Relaxed point defects in N6Mg8Zn (C2/m)

Each is one defect in a periodic cell, named by the atoms that it adds and removes. Nearby atoms may have rearranged, and its site needn't be the most stable one. Unless it was free, the lattice is the bulk crystal's, which may come from another functional.

One interstitial N atom (Mg40N31Zn5, charge -1), loosely relaxed in r2SCAN:
76
Lattice="-5.1077 1.6318 -7.9581 1.5395 -6.5274 -7.92 -6.6473 -8.1592 -0.038" pbc="T T T"
N -4.265 -4.868 -14.456
Mg -8.953 -12.988 -13.753
Mg -8.942 -9.684 -13.685
Mg -4.493 -6.362 -13.089
Mg -6.578 -8.188 -13.012
Mg -6.969 -11.388 -12.843
N -9.133 -11.463 -12.136
N -9.235 -8.105 -12.134
N -2.545 -6.54 -11.961
N -6.036 -9.835 -11.78
N -6.146 -6.509 -11.779
Mg -8.345 -6.566 -11.057
Mg -1.746 -4.888 -10.971
Mg -8.784 -9.773 -10.825
Mg -4.154 -3.392 -10.741
Mg -4.098 -9.78 -10.58
Mg -4.119 -6.598 -10.531
Mg -6.337 -11.343 -10.202
Mg -6.361 -8.25 -10.21
Mg -6.339 -4.999 -10.18
N -4.036 -1.642 -9.847
N -4.381 -11.414 -9.384
N -4.419 -4.928 -9.399
N -4.425 -8.193 -9.333
N -7.427 -9.787 -9.089
N -0.777 -8.124 -9.05
N -7.509 -6.547 -9.112
N -0.842 -4.873 -9.07
N -7.402 -3.303 -9.088
Mg -2.736 -11.403 -8.167
Mg -2.738 -8.197 -8.172
Mg -9.431 -6.525 -8.247
Mg -2.785 -4.878 -8.194
Zn -5.192 -3.533 -8.052
Mg -3.067 -1.634 -8.078
Zn -5.068 -12.917 -7.989
Zn -5.206 -9.787 -8.021
Zn -5.186 0.275 -8.021
Zn -5.066 -6.647 -7.901
Mg -7.474 -11.377 -7.763
Mg -7.478 -8.191 -7.765
Mg -0.798 -6.485 -7.709
Mg -7.439 -4.953 -7.724
Mg -7.324 -1.632 -7.749
N -5.281 -1.631 -7.404
N -2.748 -6.547 -6.857
N -9.37 -4.879 -6.889
N -2.66 -9.798 -6.842
N -9.37 -8.102 -6.837
N -2.699 -3.318 -6.791
N -5.766 -11.393 -6.594
N -5.759 -4.941 -6.552
N -5.806 -8.159 -6.548
N -6.128 -1.634 -6.041
Mg -3.847 -8.263 -5.757
Mg -3.827 -4.941 -5.759
Mg -4.016 -1.612 -5.676
Mg -6.077 -9.795 -5.353
Mg -6.051 -6.555 -5.315
Mg 0.59 -4.837 -5.346
Mg -6.014 -3.44 -5.202
Mg -8.455 -8.149 -4.993
Mg -1.822 -6.543 -4.942
Mg -1.828 -3.253 -4.913
N -4.05 -6.516 -4.096
N -4.029 -3.276 -4.068
N -7.66 -6.525 -3.909
N -1.002 -4.917 -3.912
N -1.034 -1.606 -3.884
Mg -3.206 -4.893 -3.026
Mg -3.182 -1.651 -3.031
Mg -5.708 -9.663 -2.789
Mg -5.661 -6.489 -2.691
Mg -1.002 -3.282 -2.159
Mg -1.234 0.094 -2.234
N -5.986 -8.114 -1.461

One interstitial N atom (Mg40N31Zn5, charge -3), relaxed in r2SCAN:
76
Lattice="-5.1077 1.6318 -7.9581 1.5395 -6.5274 -7.92 -6.6473 -8.1592 -0.038" pbc="T T T"
N -4.352 -5.033 -14.379
Mg -8.952 -10.144 -13.71
Mg -8.923 -13.121 -13.556
Mg -5.032 -6.589 -13.202
Mg -4.558 -3.378 -13.189
Mg -6.568 -11.311 -13.075
Mg -7.442 -8.115 -12.938
N -6.749 -6.41 -12.101
N -9.332 -11.463 -12.04
N -6.533 -9.624 -11.953
N -9.369 -8.133 -12.026
N -1.675 -6.273 -11.853
N -4.174 -7.751 -11.761
Mg -8.45 -9.752 -10.988
Mg -8.523 -6.494 -11.006
Mg -7.943 -12.666 -10.947
Mg -3.422 -6.227 -10.852
Mg -5.951 -7.801 -10.715
Mg -3.67 -9.28 -10.531
Mg -4.144 -3.299 -10.546
Mg -6.325 -4.947 -10.354
Mg -5.984 -10.831 -10.337
N -3.977 -11.162 -9.674
N -4.366 -5.051 -9.471
N -4.445 -1.71 -9.309
N -7.451 -6.615 -9.192
N -7.62 -10.077 -9.145
N -1.162 -8.417 -9.066
N -7.389 -3.416 -9.062
N -4.851 -8.467 -8.958
N -0.743 -5.154 -8.926
Mg -9.362 -6.721 -8.178
Zn -4.812 -6.593 -8.239
Mg -6.859 -8.378 -8.145
Mg -2.97 -8.391 -8.074
Mg -2.758 -4.988 -8.142
Zn -5.4 -13.468 -7.954
Mg -2.774 -1.776 -8.023
Zn -4.781 -10.239 -7.913
Zn -5.368 -3.138 -7.883
Mg -7.364 -11.586 -7.821
Mg -0.872 -6.838 -7.771
Mg -7.29 -5.102 -7.789
Mg -7.571 -1.766 -7.756
Zn -4.935 -0.156 -7.708
N -2.89 -10.084 -6.886
N -2.99 -6.689 -6.943
N -9.677 -8.275 -6.848
N -9.277 -5.107 -6.832
N -2.592 -3.481 -6.812
N -5.711 -11.577 -6.617
N -5.919 -1.568 -6.642
N -6.045 -4.585 -6.271
N -6.244 -8.1 -6.173
Mg -4.201 -7.995 -5.665
Mg -4.085 -4.467 -5.683
Mg -6.007 -9.932 -5.264
Mg -4.134 -1.312 -5.334
Mg -8.177 -8.169 -5.234
Mg -6.04 -6.331 -5.22
Mg -6.306 -2.815 -5.097
Mg -2.171 -6.341 -5.009
Mg -1.805 -3.295 -4.907
N -4.195 -6.405 -4.133
N -3.72 -3.184 -4.075
N -0.98 -4.951 -3.853
N -0.901 -1.711 -3.789
N -7.489 -6.178 -3.748
Mg -2.885 -1.57 -3.108
Mg -3.519 -4.85 -2.904
Mg -5.718 -6.404 -2.666
Mg -5.795 -9.821 -2.613
Mg -7.836 -7.959 -2.466
Mg -1.243 -3.408 -2.212
N -5.934 -8.083 -1.472
Mg -4.257 -5.214 -0.272

One interstitial N atom (Mg40N31Zn5, charge +2, atomic moments summing to 0.7 μB), loosely relaxed in r2SCAN:
76
Lattice="-5.1077 1.6318 -7.9581 1.5395 -6.5274 -7.92 -6.6473 -8.1592 -0.038" pbc="T T T"
N -4.289 -4.858 -14.444
Mg -9.061 -9.741 -13.6
Mg -9.129 -12.853 -13.542
Mg -4.571 -6.5 -13.279
Mg -6.837 -11.463 -12.924
Mg -6.888 -8.163 -12.91
N -2.516 -6.483 -12.082
N -9.243 -11.387 -12.032
N -9.12 -8.17 -12.047
N -6.103 -9.819 -11.879
N -6.117 -6.523 -11.821
Mg -8.313 -9.798 -11.069
Mg -8.383 -6.588 -10.938
Mg -1.781 -4.839 -10.904
Mg -4.131 -9.854 -10.672
Mg -4.163 -6.455 -10.641
Mg -4.224 -3.235 -10.646
Mg -6.212 -8.19 -10.255
Mg -6.272 -11.44 -10.232
Mg -6.353 -4.934 -10.168
N -4.225 -8.162 -9.538
N -4.349 -11.447 -9.397
N -4.518 -1.621 -9.414
N -4.439 -4.852 -9.349
N -7.45 -9.787 -9.236
N -7.459 -6.574 -9.075
N -0.828 -8.115 -8.976
N -0.867 -4.838 -9.038
N -7.445 -3.289 -9.019
Mg -2.803 -1.612 -8.483
Mg -9.421 -6.618 -8.205
Mg -2.804 -4.792 -8.159
Mg -2.771 -11.519 -8.115
Mg -2.807 -8.058 -8.104
Zn -5.377 -3.184 -8.139
Zn -5.354 0.002 -8.114
Zn -5.057 -13.091 -7.903
Mg -7.283 -11.328 -7.852
Zn -4.837 -9.823 -7.902
Mg -7.258 -8.248 -7.859
Zn -5.06 -6.444 -7.88
Mg -0.817 -6.423 -7.678
Mg -7.431 -4.993 -7.726
Mg -7.52 -1.615 -7.738
N -9.152 -8.529 -6.85
N -2.797 -9.797 -6.844
N -2.764 -6.371 -6.787
N -9.383 -5.047 -6.837
N -2.523 -2.863 -6.816
N -5.745 -11.434 -6.583
N -5.697 -8.158 -6.613
N -5.857 -1.627 -6.559
N -5.839 -4.959 -6.48
N -1.786 -1.623 -6.507
Mg -4.008 -1.62 -5.703
Mg -3.934 -8.253 -5.617
Mg -6.321 -9.791 -5.498
Mg -4.025 -5.094 -5.548
Mg -6.101 -3.283 -5.38
Mg -6.144 -6.636 -5.305
Mg 0.465 -4.828 -5.302
Mg -1.831 -6.528 -4.895
Mg -8.57 -8.192 -4.812
Mg -1.925 -3.228 -4.797
N -4.032 -3.291 -4.156
N -4.078 -6.591 -4.032
N -7.69 -6.565 -3.865
N -1.089 -4.881 -3.842
N -1.017 -1.626 -3.765
Mg -3.312 -4.936 -2.952
Mg -3.505 -1.606 -2.898
Mg -5.724 -9.802 -2.792
Mg -5.673 -6.587 -2.65
Mg -1.278 -3.193 -2.242
Mg -1.245 -0.009 -2.187
N -5.962 -8.221 -1.416

One interstitial Mg atom (Mg41N30Zn5, charge +2), loosely relaxed in r2SCAN:
76
Lattice="-5.1077 1.6318 -7.9581 1.5395 -6.5274 -7.92 -6.6473 -8.1592 -0.038" pbc="T T T"
N -4.252 -4.828 -14.403
Mg -8.97 -9.803 -13.659
Mg -8.971 -12.986 -13.637
Mg -4.507 -6.472 -13.168
Mg -4.573 -3.245 -13.064
Mg -6.837 -11.419 -12.871
Mg -6.767 -8.153 -12.934
N -9.196 -8.188 -12.066
N -8.993 -11.423 -12.033
N -2.549 -6.499 -12.012
N -6.104 -9.777 -11.759
N -6.107 -6.554 -11.79
Mg -8.195 -9.71 -11.088
Mg -1.555 -4.982 -11.033
Mg -8.559 -6.587 -10.921
Mg -10.711 -8.228 -10.628
Mg -4.064 -6.479 -10.568
Mg -4.132 -9.818 -10.504
Zn -5.649 -3.268 -10.262
Mg -6.274 -8.208 -10.154
Mg -3.293 -3.267 -10.203
Mg -6.364 -11.431 -10.102
Mg -6.348 -5.458 -10.071
N -4.462 -1.74 -9.452
N -4.462 -4.794 -9.441
N -4.45 -11.432 -9.262
N -4.384 -8.111 -9.343
N -7.567 -9.82 -9.094
N -0.882 -8.063 -8.989
N -7.551 -6.617 -9.046
N -0.949 -4.868 -9.044
N -7.368 -3.264 -9.049
Mg -9.428 -6.525 -8.163
Mg -2.729 -11.435 -8.149
Mg -2.778 -8.17 -8.117
Mg -2.862 -4.966 -8.113
Mg -2.843 -1.544 -8.135
Zn -5.065 -12.958 -7.762
Zn -5.064 -9.885 -7.844
Mg -5.049 -3.259 -7.751
Zn -5.052 0.2 -7.785
Mg -7.513 -11.428 -7.705
Mg -7.431 -8.204 -7.734
Zn -5 -6.702 -7.706
Mg -0.801 -6.462 -7.652
Mg -7.395 -4.944 -7.681
Mg -7.4 -1.6 -7.707
N -9.376 -4.891 -6.859
N -2.907 -3.241 -6.858
N -2.726 -9.812 -6.814
N -9.421 -8.144 -6.826
N -2.841 -6.561 -6.789
N -5.836 -11.44 -6.473
N -5.837 -8.197 -6.466
N -5.828 -1.604 -6.459
N -5.799 -4.906 -6.442
Mg -3.905 -8.281 -5.671
Mg -3.923 -1.525 -5.679
Mg -3.884 -4.925 -5.626
Mg -6.077 -9.832 -5.255
Mg -6.025 -6.549 -5.198
Mg -6.005 -3.252 -5.187
Mg -8.378 -8.167 -4.985
Mg -1.914 -6.617 -4.886
Mg -1.93 -3.191 -4.929
N -1.276 -4.895 -4.085
N -4.107 -6.549 -4.014
N -4.097 -3.248 -4.016
N -7.659 -6.55 -3.832
N -1.033 -1.614 -3.848
Mg -3.198 -4.901 -3.014
Mg -3.429 -1.577 -2.972
Mg -5.677 -6.517 -2.578
Mg -1.179 0.045 -2.174
Mg -1.244 -2.713 -2.134
N -5.918 -8.244 -1.447

One interstitial Zn atom (Mg40N30Zn6, charge +2), loosely relaxed in r2SCAN:
76
Lattice="-5.1077 1.6318 -7.9581 1.5395 -6.5274 -7.92 -6.6473 -8.1592 -0.038" pbc="T T T"
N -4.385 -4.858 -14.387
Mg -9.017 -13.049 -13.709
Mg -8.984 -9.728 -13.647
Mg -4.527 -6.488 -13.174
Mg -6.952 -11.407 -12.872
Mg -6.854 -8.195 -12.859
N -9.197 -11.422 -12.087
N -9.206 -8.147 -12.077
N -2.522 -6.535 -11.991
N -6.075 -9.809 -11.809
N -6.137 -6.55 -11.817
Mg -8.422 -6.552 -11.011
Mg -1.813 -4.866 -10.966
Mg -8.619 -9.784 -10.879
Mg -4.187 -3.363 -10.68
Mg -4.078 -9.784 -10.597
Mg -4.106 -6.607 -10.582
Mg -6.309 -11.368 -10.225
Mg -6.321 -8.213 -10.191
Mg -6.347 -5.091 -10.245
N -4.093 -1.625 -9.608
N -4.362 -11.391 -9.367
N -4.429 -4.96 -9.45
N -4.38 -8.193 -9.347
N -7.553 -6.566 -9.131
N -0.912 -4.867 -9.102
N -7.341 -9.791 -9.049
N -0.694 -8.133 -8.964
N -7.334 -3.292 -9.003
Mg -9.482 -6.627 -8.257
Mg -2.846 -4.8 -8.219
Mg -2.733 -11.379 -8.143
Mg -2.744 -8.218 -8.14
Zn -5.445 -3.934 -8.111
Mg -2.54 -1.639 -8.112
Zn -5.467 0.696 -8.108
Zn -5.223 -9.803 -8.045
Zn -4.868 -12.851 -7.884
Zn -4.89 -1.608 -7.938
Mg -7.364 -11.498 -7.755
Zn -4.892 -6.728 -7.839
Mg -7.366 -8.096 -7.739
Mg -0.929 -6.38 -7.687
Mg -7.562 -5.06 -7.71
Mg -7.413 -1.637 -7.663
N -9.362 -8.177 -6.853
N -2.843 -6.515 -6.877
N -9.487 -4.923 -6.911
N -2.658 -9.802 -6.782
N -2.703 -3.265 -6.814
N -5.752 -11.415 -6.56
N -5.774 -8.161 -6.515
N -5.872 -4.956 -6.493
N -5.835 -1.641 -6.362
Mg -3.869 -8.242 -5.711
Mg -3.886 -4.911 -5.73
Mg -3.86 -1.62 -5.587
Mg -6.086 -9.805 -5.358
Mg -6.05 -6.562 -5.277
Mg 0.591 -4.841 -5.278
Mg -6.055 -3.332 -5.272
Mg -8.432 -8.138 -4.982
Mg -1.811 -6.543 -4.953
Mg -1.822 -3.27 -4.927
N -4.039 -6.513 -4.088
N -3.993 -3.259 -4.052
N -7.668 -6.504 -3.912
N -1.024 -4.901 -3.857
N -1.026 -1.627 -3.857
Mg -3.196 -4.909 -3.02
Mg -3.188 -1.611 -2.988
Mg -5.731 -9.679 -2.77
Mg -5.625 -6.447 -2.682
Mg -7.883 -7.935 -2.325
Mg -1.128 -3.269 -2.299
N -5.976 -8.079 -1.518

One interstitial Zn atom (Mg40N30Zn6, charge +1, atomic moments summing to 0.7 μB), loosely relaxed in r2SCAN:
76
Lattice="-5.1077 1.6318 -7.9581 1.5395 -6.5274 -7.92 -6.6473 -8.1592 -0.038" pbc="T T T"
N -4.64 -4.901 -14.217
Mg -9.081 -13.095 -13.683
Mg -8.95 -9.685 -13.67
Mg -4.471 -6.671 -13.186
Mg -4.469 -3.173 -13.202
Mg -7.017 -11.431 -12.872
Mg -6.855 -8.212 -12.854
N -9.198 -11.456 -12.104
N -9.207 -8.141 -12.075
N -2.55 -6.563 -12.022
N -6.09 -9.844 -11.821
N -6.112 -6.588 -11.796
Mg -8.419 -6.527 -11.033
Mg -1.776 -4.894 -10.992
Mg -8.699 -9.796 -10.859
Mg -4.183 -3.406 -10.651
Mg -4.091 -9.762 -10.606
Mg -4.139 -6.571 -10.568
Mg -6.335 -11.344 -10.222
Mg -6.349 -8.2 -10.201
Mg -6.35 -5.054 -10.209
N -4.003 -1.679 -9.634
N -4.35 -11.351 -9.381
N -4.426 -8.177 -9.364
N -4.482 -4.942 -9.366
N -7.578 -6.563 -9.138
N -0.935 -4.864 -9.116
N -7.327 -9.812 -9.04
N -0.831 -8.097 -9.03
N -7.342 -3.273 -9.016
Mg -9.49 -6.644 -8.263
Mg -2.676 -11.329 -8.174
Mg -2.805 -8.231 -8.158
Mg -2.869 -4.786 -8.195
Zn -5.259 -9.746 -8.053
Mg -2.523 -1.742 -8.115
Zn -5.437 -3.666 -8.006
Zn -5.442 0.971 -7.988
Zn -4.771 -12.749 -7.933
Zn -4.8 -1.152 -7.949
Zn -4.925 -6.624 -7.841
Mg -1.019 -6.415 -7.752
Mg -7.327 -11.553 -7.726
Mg -7.382 -8.115 -7.75
Mg -7.528 -5.04 -7.735
Mg -7.364 -1.561 -7.69
N -9.355 -8.238 -6.867
N -2.865 -6.537 -6.872
N -9.493 -4.926 -6.935
N -2.622 -9.793 -6.779
N -2.621 -3.314 -6.768
N -5.707 -11.424 -6.561
N -5.768 -8.182 -6.538
N -5.839 -5.011 -6.533
N -5.782 -1.841 -6.419
Mg -3.846 -8.175 -5.713
Mg -3.851 -5.014 -5.693
Mg -3.842 -1.818 -5.644
Mg -6.047 -9.798 -5.339
Mg -6.098 -6.598 -5.3
Mg -6.075 -3.444 -5.264
Mg -1.496 -6.562 -5.057
Mg -8.482 -8.193 -4.984
Mg -1.782 -3.302 -4.893
N -4.108 -6.523 -4.091
N -3.999 -3.299 -4.049
N -7.726 -6.534 -3.935
N -0.995 -4.9 -3.819
N -1 -1.642 -3.848
Mg -3.184 -4.938 -3.037
Mg -3.232 -1.635 -3.007
Mg -5.728 -9.675 -2.71
Mg -5.656 -6.401 -2.717
Mg -1.109 -3.27 -2.255
Mg -1.257 0.169 -2.293
N -5.987 -7.985 -1.534

N in place of one Mg atom (Mg39N31Zn5, charge +1), loosely relaxed in r2SCAN:
75
Lattice="-5.1077 1.6318 -7.9581 1.5395 -6.5274 -7.92 -6.6473 -8.1592 -0.038" pbc="T T T"
N -4.797 -4.902 -14.059
Mg -9.091 -13.066 -13.717
Mg -8.979 -9.727 -13.704
Mg -4.535 -6.671 -13.085
Mg -6.984 -11.347 -12.95
Mg -6.913 -8.143 -12.861
N -9.218 -11.419 -12.133
N -2.587 -6.521 -12.061
N -9.323 -8.128 -12.045
N -6.114 -9.754 -11.859
N -6.164 -6.589 -11.705
Mg -1.587 -4.907 -11.092
Mg -8.403 -6.52 -11.005
Mg -8.655 -9.755 -10.917
Mg -4.113 -9.694 -10.64
Mg -4.126 -3.379 -10.6
Mg -4.09 -6.538 -10.539
Mg -6.319 -11.275 -10.269
Mg -6.355 -8.166 -10.195
Mg -6.367 -4.855 -10.125
N -4.222 -11.491 -9.648
N -4.319 -1.676 -9.468
N -4.426 -8.149 -9.3
N -4.409 -4.965 -9.297
N -0.843 -4.651 -9.262
N -7.452 -9.73 -9.09
Mg -0.056 -6.552 -9.099
N -7.512 -6.502 -9.055
N -7.514 -3.31 -9.078
Mg -2.604 -4.969 -8.261
Mg -2.777 -11.283 -8.195
Mg -2.636 -8.132 -8.224
Mg -9.499 -6.512 -8.241
Mg -2.74 -1.746 -8.176
Zn -4.85 -12.775 -8.056
Zn -5.339 -6.509 -8.09
Zn -5.194 -9.585 -7.975
Zn -4.871 -0.28 -7.997
Zn -5.005 -3.414 -7.942
Mg -7.364 -11.443 -7.805
Mg -7.516 -8.137 -7.759
Mg -7.36 -1.631 -7.754
Mg -7.505 -4.86 -7.738
N -0.576 -6.527 -7.103
N -9.486 -8.182 -6.921
N -1.881 -6.532 -6.852
N -9.505 -4.846 -6.936
N -2.712 -9.698 -6.781
N -2.709 -3.4 -6.847
N -5.699 -11.42 -6.673
N -5.842 -8.145 -6.568
N -5.789 -4.858 -6.592
N -5.737 -1.595 -6.564
Mg -3.937 -4.789 -5.657
Mg -3.848 -1.642 -5.725
Mg -3.988 -8.293 -5.635
Mg -6.138 -9.839 -5.396
Mg -6.063 -6.476 -5.403
Mg -6.078 -3.241 -5.344
Mg 0.606 -4.723 -5.192
Mg -8.387 -8.148 -4.993
Mg -1.854 -3.376 -4.909
Mg -1.633 -6.525 -4.799
N -4.001 -6.568 -4.305
N -4.094 -3.268 -4.15
N -7.698 -6.436 -4.13
N -1.07 -1.713 -4.071
N -0.926 -4.891 -3.783
Mg -3.117 -1.626 -3.148
Mg -3.666 -5 -2.916
Mg -6.102 -6.73 -2.763
Mg -5.999 -9.73 -2.745
Mg -1.271 -3.467 -2.223
N -6.168 -8.192 -1.272
N -2.425 -1.896 -1.304

N in place of one Mg atom (Mg39N31Zn5, charge +3), loosely relaxed in r2SCAN:
75
Lattice="-5.1077 1.6318 -7.9581 1.5395 -6.5274 -7.92 -6.6473 -8.1592 -0.038" pbc="T T T"
Mg -8.926 -9.965 -13.66
Mg -8.692 -13.069 -13.601
Mg -4.676 -6.47 -13.32
Mg -7.047 -8.131 -12.865
N -9.219 -11.512 -12.129
N -2.642 -6.471 -12.062
N -9.174 -8.208 -12.032
N -6.206 -6.488 -11.882
N -6.106 -9.696 -11.831
Mg -8.44 -9.871 -10.988
Mg -8.323 -6.52 -11.018
Mg -1.678 -4.932 -11.008
Mg -4.068 -3.36 -10.679
Mg -4.027 -9.707 -10.609
Mg -10.719 -8.133 -10.597
Mg -4.174 -6.516 -10.64
Mg -6.16 -11.225 -10.353
Mg -6.292 -4.898 -10.373
Mg -6.298 -8.178 -10.238
N -4.291 -1.683 -9.463
N -4.297 -11.383 -9.424
N -4.433 -8.159 -9.353
N -4.465 -4.876 -9.367
N -7.423 -9.992 -9.108
N -7.392 -6.559 -9.09
N -7.393 -3.067 -9.092
N -0.892 -7.677 -8.714
N -0.864 -5.352 -8.702
Mg -2.667 -11.292 -8.165
Mg -9.319 -6.553 -8.221
Mg -2.694 -1.793 -8.172
Zn -5.184 -3.156 -8.114
Zn -4.727 -12.915 -7.96
Zn -5.049 -9.918 -8.015
Mg -2.902 -8.018 -8.011
Zn -5.09 -6.486 -8.04
N -0.673 -6.517 -7.996
Mg -2.893 -5.004 -8.035
Zn -4.752 -0.152 -7.985
Mg -7.355 -8.251 -7.774
Mg -7.352 -4.854 -7.84
Mg -7.363 -11.59 -7.709
Mg -7.388 -1.433 -7.719
N -9.378 -8.185 -6.908
N -9.375 -4.893 -6.942
N -2.731 -9.722 -6.828
N -3.429 -6.516 -6.762
N -2.68 -3.343 -6.812
N -0.256 -6.528 -6.737
N -5.682 -1.475 -6.653
N -5.661 -11.557 -6.626
N -6.122 -4.772 -6.268
N -6.159 -8.315 -6.173
Mg -4.12 -8.268 -5.686
Mg -4.096 -4.76 -5.733
Mg -3.843 -1.466 -5.714
Mg 0.438 -4.958 -5.395
Mg -6.066 -3.003 -5.313
Mg -6.042 -10.075 -5.225
Mg -5.947 -6.518 -5.24
Mg -1.985 -6.513 -5.167
Mg -8.047 -4.821 -5.162
Mg -8.025 -8.231 -5.085
Mg -1.965 -3.295 -4.892
N -4.031 -3.176 -4.098
N -4.122 -6.541 -3.976
N -1.045 -4.931 -3.938
N -7.742 -6.509 -3.754
N -1.1 -1.696 -3.68
Mg -3.255 -1.52 -3.076
Mg -3.342 -4.887 -3.01
Mg -5.65 -6.556 -2.613
Mg -1.055 -3.447 -2.398
Mg -1.146 -0.005 -2.211
N -5.985 -8.177 -1.291

N in place of one Mg atom (Mg39N31Zn5, charge -1, atomic moments summing to 1.3 μB), loosely relaxed in r2SCAN:
75
Lattice="-5.1077 1.6318 -7.9581 1.5395 -6.5274 -7.92 -6.6473 -8.1592 -0.038" pbc="T T T"
N -4.025 -4.766 -14.265
Mg -8.926 -9.776 -13.691
Mg -8.774 -12.946 -13.615
Mg -4.429 -6.571 -13.204
Mg -6.558 -11.243 -13.126
Mg -4.492 -3.109 -13.069
Mg -6.909 -8.115 -12.88
N -9.304 -8.094 -12.138
N -9.256 -11.402 -12.033
N -2.511 -6.524 -12.039
N -5.988 -9.668 -11.857
N -6.071 -6.507 -11.874
Mg -1.523 -4.911 -11.054
Mg -8.596 -6.486 -11.031
Mg -8.842 -9.669 -10.884
Mg -4.087 -9.733 -10.629
Mg -4.058 -6.535 -10.574
Mg -4.028 -3.422 -10.476
Mg -6.437 -11.187 -10.294
Mg -6.346 -8.117 -10.256
Mg -6.345 -4.958 -10.322
N -4.22 -1.569 -9.641
N -4.44 -11.37 -9.439
N -4.393 -8.162 -9.362
N -4.497 -4.97 -9.278
N -7.628 -6.538 -9.215
N -0.937 -4.715 -9.165
N -7.491 -3.313 -9.166
N -7.486 -9.738 -9.125
Mg -0.092 -6.514 -8.855
Mg -2.75 -11.337 -8.229
Mg -9.53 -6.543 -8.25
Mg -2.756 -1.672 -8.187
Zn -5.185 -9.716 -8.094
Mg -2.615 -8.134 -8.136
Mg -2.683 -5.038 -8.132
Zn -4.97 -0.301 -8.141
Zn -4.86 -12.807 -7.942
Zn -4.892 -6.688 -7.928
Mg -7.425 -4.937 -7.897
Mg -7.404 -11.45 -7.798
Mg -7.47 -8.102 -7.831
Zn -4.972 -3.547 -7.784
Mg -7.337 -1.702 -7.773
N -9.374 -8.155 -6.899
N -9.42 -4.859 -6.944
N -2.811 -3.312 -6.897
N -2.638 -9.803 -6.806
N -3.121 -6.574 -6.807
N -5.742 -11.481 -6.607
N -5.897 -8.189 -6.577
N -0.148 -6.64 -6.627
N -5.646 -1.567 -6.642
N -6.022 -4.787 -6.411
Mg -3.98 -8.216 -5.757
Mg -3.772 -1.553 -5.761
Mg -4.024 -4.999 -5.679
Mg -6.095 -9.874 -5.431
Mg -6.089 -6.548 -5.35
Mg -5.936 -3.096 -5.289
Mg -1.71 -6.575 -5.208
Mg -8.311 -8.173 -5.003
Mg -1.936 -3.383 -4.993
N -4.361 -6.538 -4.054
N -7.76 -6.407 -4.114
N -4.041 -3.262 -4.14
N -1.062 -1.768 -4.098
N -1.109 -4.981 -3.94
Mg -3.07 -1.61 -3.106
Mg -3.429 -4.983 -3.034
Mg -6.077 -9.594 -2.809
Mg -6.074 -6.574 -2.707
Mg -1.198 -3.473 -2.301
N -6.203 -8.148 -1.287
N -2.34 -1.86 -1.236

N in place of one Mg atom (Mg39N31Zn5, charge -3), loosely relaxed in r2SCAN:
75
Lattice="-5.1077 1.6318 -7.9581 1.5395 -6.5274 -7.92 -6.6473 -8.1592 -0.038" pbc="T T T"
N -3.901 -4.887 -14.705
Mg -5.128 -6.302 -13.746
Mg -9.131 -10.073 -13.557
Mg -9.011 -13.039 -13.439
Mg -6.867 -11.308 -12.866
Mg -7.056 -8.21 -12.814
N -9.256 -8.212 -12.109
N -8.908 -11.468 -11.942
N -6.107 -6.535 -11.883
N -2.232 -6.495 -11.925
N -5.956 -9.703 -11.844
Mg -4.023 -6.541 -10.851
Mg -1.281 -4.95 -10.934
Mg -4.106 -3.469 -10.919
Mg -8.835 -9.744 -10.792
Mg -4.094 -9.618 -10.688
Mg -8.967 -6.587 -10.731
Mg -6.318 -11.061 -10.197
Mg -6.362 -8.022 -10.232
Mg -6.368 -5.033 -10.243
N -4.273 -1.803 -9.579
N -4.29 -11.336 -9.509
N -4.289 -4.981 -9.491
N -4.336 -8.069 -9.392
N -7.538 -9.684 -9.134
N -7.526 -6.512 -9.105
N -0.532 -4.667 -9.079
N -7.533 -3.351 -9.145
Mg -0.066 -6.606 -8.474
Zn -5.142 -12.789 -8.064
Mg -2.792 -11.382 -8.091
Mg -2.505 -8.045 -8.108
Zn -4.867 -6.474 -8.106
Mg -2.449 -5.056 -8.146
Zn -4.783 -3.499 -8.122
Mg -2.808 -1.678 -8.123
Zn -4.864 -9.511 -7.958
Mg -9.544 -6.438 -8.026
Mg -7.37 -11.262 -7.791
Mg -7.445 -8.113 -7.796
Mg -7.403 -4.9 -7.784
Mg -7.317 -1.743 -7.807
Zn -4.807 -0.073 -7.745
N -9.393 -8.211 -6.867
N -2.68 -3.377 -6.917
N -2.704 -9.708 -6.846
N -1.478 -6.55 -6.8
N -9.293 -4.799 -6.804
N -3.114 -6.536 -6.721
N -5.734 -4.81 -6.643
N -5.828 -11.543 -6.535
N -5.848 -8.24 -6.538
N -5.77 -1.503 -6.528
Mg -0.036 -5.171 -5.853
Mg -3.906 -4.783 -5.773
Mg -3.977 -8.269 -5.68
Mg -3.969 -1.408 -5.54
Mg -5.998 -6.48 -5.43
Mg -6.033 -3.173 -5.409
Mg -6.051 -9.925 -5.34
Mg -8.305 -8.173 -4.987
Mg -1.889 -3.325 -4.954
Mg -2.127 -6.585 -4.789
N -7.603 -6.442 -4.161
N -4.211 -6.57 -4.067
N -4.026 -3.226 -4.146
N -1.031 -1.762 -4.071
N -1.025 -5.004 -3.955
Mg -2.916 -1.585 -3.054
Mg -3.687 -4.964 -2.89
Mg -6.097 -6.6 -2.762
Mg -6.23 -9.764 -2.647
Mg -1.221 -3.632 -2.26
N -5.729 -8.184 -1.581
N -2.234 -1.895 -1.228
